Relaxed crystal structures

EuMoO4Cl (P-1), relaxed in r2SCAN:
{"group": "P-1", "cell": {"a": 6.31, "b": 6.467, "c": 6.925, "alpha": 75.84, "beta": 76.93, "gamma": 70.71}, "sites": [["Eu", "2i", 0.2284, 0.2212, 0.3784], ["Mo", "2i", 0.3691, 0.3588, 0.7641], ["O", "2i", 0.1136, 0.4936, 0.6613], ["O", "2i", 0.313, 0.2837, 0.0262], ["O", "2i", 0.452, 0.4693, 0.301], ["O", "2i", 0.4861, 0.1187, 0.6463], ["Cl", "2i", 0.0002, 0.0231, 0.7326]]}

EuMoO4Br (C2/m), relaxed in r2SCAN:
{"group": "C2/m", "cell": {"a": 10.845, "b": 7.373, "c": 6.908, "beta": 106.13}, "sites": [["Eu", "4i", 0.2383, 0, 0.1258], ["Mo", "4i", 0.3671, 0, 0.7391], ["O", "4i", 0.3045, 0, 0.4773], ["O", "4i", 0.4647, 0, 0.1978], ["O", "8j", 0.1935, 0.3134, 0.1506], ["Br", "4i", 0.01, 0, 0.7564]]}

Eu2MoO6 (I-42m), relaxed in r2SCAN:
{"group": "I-42m", "cell": {"a": 4.137, "c": 15.762}, "sites": [["Eu", "4e", 0, 0, 0.3182], ["Mo", "2a", 0, 0, 0], ["O", "4d", 0, 0.5, 0.25], ["O", "8i", 0.2384, 0.2384, 0.0686]]}

Li3EuMoN4 (I222), relaxed in r2SCAN:
{"group": "I222", "cell": {"a": 5.46, "b": 5.218, "c": 7.554}, "sites": [["Mo", "2a", 0, 0, 0], ["Eu", "2c", 0, 0, 0.5], ["Li", "2d", 0, 0.5, 0], ["Li", "4j", 0, 0.5, 0.2901], ["N", "8k", 0.196, 0.2264, 0.1285]]}

Li3EuMoN4 (P-43m), relaxed in r2SCAN:
{"group": "P-43m", "cell": {"a": 4.979}, "sites": [["Mo", "1a", 0, 0, 0], ["Eu", "1b", 0.5, 0.5, 0.5], ["Li", "3d", 0.5, 0, 0], ["N", "4e", 0.2156, 0.2156, 0.2156]]}

EuMoO3N (Cc), relaxed in r2SCAN:
{"group": "Ia", "cell": {"a": 5.191, "b": 11.435, "c": 5.31, "beta": 88.31}, "sites": [["Eu", "4a", 0.25, 0.6258, 0], ["Mo", "4a", 0.2466, 0.1182, -0.0006], ["N", "4a", 0.012, 0.2059, 0.1418], ["O", "4a", 0.499, 0.2079, 0.8517], ["O", "4a", 0.4118, 0.0388, 0.2503], ["O", "4a", 0.0806, 0.0375, 0.7496]]}

Eu2MoO4S2 (I-42m), relaxed in r2SCAN:
{"group": "I-42m", "cell": {"a": 4.629, "c": 16.644}, "sites": [["Eu", "4e", 0, 0, 0.3463], ["Mo", "2a", 0, 0, 0], ["S", "4d", 0, 0.5, 0.25], ["O", "8i", 0.2206, 0.2206, 0.0613]]}
